Relaxed structures: SrAuSi

One point defect at a time was put into SrAuSi: Si vacancy; Au vacancy. The perfect cell has 54 atoms. Its lattice was held, and the atoms relaxed.

SrAuSi (P3m1), relaxed in r2SCAN:
{"group": "P3m1", "cell": {"a": 4.283, "c": 4.634}, "sites": [["Au", "1c", "2/3", "1/3", 0.5001], ["Si", "1b", "1/3", "2/3", 0.4999], ["Sr", "1a", 0, 0, 0]]}

SrAuSi (P3m1), relaxed in PBEsol:
{"group": "P3m1", "cell": {"a": 4.256, "c": 4.571}, "sites": [["Au", "1c", "2/3", "1/3", 0.5003], ["Si", "1b", "1/3", "2/3", 0.4998], ["Sr", "1a", 0, 0, 0]]}

A neutral Si vacancy in SrAuSi (P3m1), 54-atom cell, relaxed in r2SCAN:
{"group": "R3m", "cell": {"a": 12.849, "c": 27.801}, "sites": [["Au", "9b", 0.0836, 0.5418, 0.861], ["Au", "9b", 0.1101, 0.2201, 0.8614], ["Au", "9b", 0.1108, 0.2216, 0.5273], ["Au", "9b", 0.1109, 0.5555, 0.3612], ["Au", "9b", 0.111, 0.5555, 0.0257], ["Au", "9b", 0.111, 0.2221, 0.0298], ["Si", "3a", 0, 0, 0.0334], ["Si", "3a", 0, 0, 0.3543], ["Si", "3a", 0, 0, 0.5272], ["Si", "3a", 0, 0, 0.6955], ["Si", "3a", 0, 0, 0.8612], ["Si", "18c", 0.0006, 0.3339, 0.6945], ["Si", "18c", 0.0086, 0.3388, 0.528], ["Sr", "9b", 0.2174, 0.1087, 0.4415], ["Sr", "9b", 0.2189, 0.1094, 0.6129], ["Sr", "9b", 0.22, 0.4401, 0.9434], ["Sr", "9b", 0.2201, 0.1101, 0.9467], ["Sr", "9b", 0.2204, 0.4408, 0.7793], ["Sr", "9b", 0.2222, 0.4444, 0.4429]]}

A neutral Si vacancy in SrAuSi (P3m1), 54-atom cell, relaxed in PBEsol:
{"group": "R3m", "cell": {"a": 12.769, "c": 27.426}, "sites": [["Au", "9b", 0.0889, 0.5445, 0.8611], ["Au", "9b", 0.1102, 0.2203, 0.8613], ["Au", "9b", 0.1107, 0.2215, 0.5274], ["Au", "9b", 0.1109, 0.5554, 0.3612], ["Au", "9b", 0.111, 0.2221, 0.0297], ["Au", "9b", 0.1111, 0.2222, 0.3591], ["Si", "3a", 0, 0, 0.0323], ["Si", "3a", 0, 0, 0.3556], ["Si", "3a", 0, 0, 0.5277], ["Si", "3a", 0, 0, 0.6956], ["Si", "3a", 0, 0, 0.8608], ["Si", "18c", 0, 0.3327, 0.0278], ["Si", "18c", 0.0075, 0.3381, 0.5279], ["Sr", "9b", 0.2182, 0.1091, 0.4422], ["Sr", "9b", 0.2195, 0.1097, 0.6126], ["Sr", "9b", 0.2204, 0.1102, 0.9463], ["Sr", "9b", 0.2207, 0.4413, 0.943], ["Sr", "9b", 0.221, 0.442, 0.7796], ["Sr", "9b", 0.222, 0.4439, 0.443]]}

A neutral Au vacancy in SrAuSi (P3m1), 54-atom cell, relaxed in r2SCAN:
{"group": "R3m", "cell": {"a": 12.849, "c": 27.801}, "sites": [["Au", "3a", 0, 0, 0.1373], ["Au", "3a", 0, 0, 0.3054], ["Au", "3a", 0, 0, 0.4713], ["Au", "3a", 0, 0, 0.639], ["Au", "3a", 0, 0, 0.8082], ["Au", "18c", 0.0001, 0.3337, 0.4722], ["Au", "18c", 0.0018, 0.335, 0.9722], ["Si", "9b", 0.2164, 0.4328, 0.6389], ["Si", "9b", 0.2193, 0.1097, 0.3054], ["Si", "9b", 0.221, 0.1105, 0.6392], ["Si", "9b", 0.2217, 0.4434, 0.1375], ["Si", "9b", 0.222, 0.111, 0.8068], ["Si", "9b", 0.2221, 0.4443, 0.8056], ["Sr", "9b", 0.1097, 0.5548, 0.056], ["Sr", "9b", 0.1099, 0.2198, 0.5546], ["Sr", "9b", 0.11, 0.555, 0.888], ["Sr", "9b", 0.11, 0.2201, 0.0541], ["Sr", "9b", 0.1101, 0.2203, 0.7234], ["Sr", "9b", 0.1105, 0.2209, 0.8905]]}

A neutral Au vacancy in SrAuSi (P3m1), 54-atom cell, relaxed in PBEsol:
{"group": "R3m", "cell": {"a": 12.769, "c": 27.426}, "sites": [["Au", "3a", 0, 0, 0.1374], ["Au", "3a", 0, 0, 0.3054], ["Au", "3a", 0, 0, 0.4714], ["Au", "3a", 0, 0, 0.639], ["Au", "3a", 0, 0, 0.8079], ["Au", "18c", 0.0001, 0.3337, 0.4722], ["Au", "18c", 0.0015, 0.3346, 0.9722], ["Si", "9b", 0.2177, 0.4354, 0.6387], ["Si", "9b", 0.2197, 0.1098, 0.3055], ["Si", "9b", 0.2214, 0.1107, 0.6392], ["Si", "9b", 0.2217, 0.4434, 0.1375], ["Si", "9b", 0.222, 0.111, 0.8067], ["Si", "9b", 0.2221, 0.4443, 0.8057], ["Sr", "9b", 0.1098, 0.5549, 0.056], ["Sr", "9b", 0.1099, 0.2197, 0.054], ["Sr", "9b", 0.1101, 0.2202, 0.5547], ["Sr", "9b", 0.1102, 0.5551, 0.8882], ["Sr", "9b", 0.1103, 0.2207, 0.8905], ["Sr", "9b", 0.1103, 0.2207, 0.7232]]}
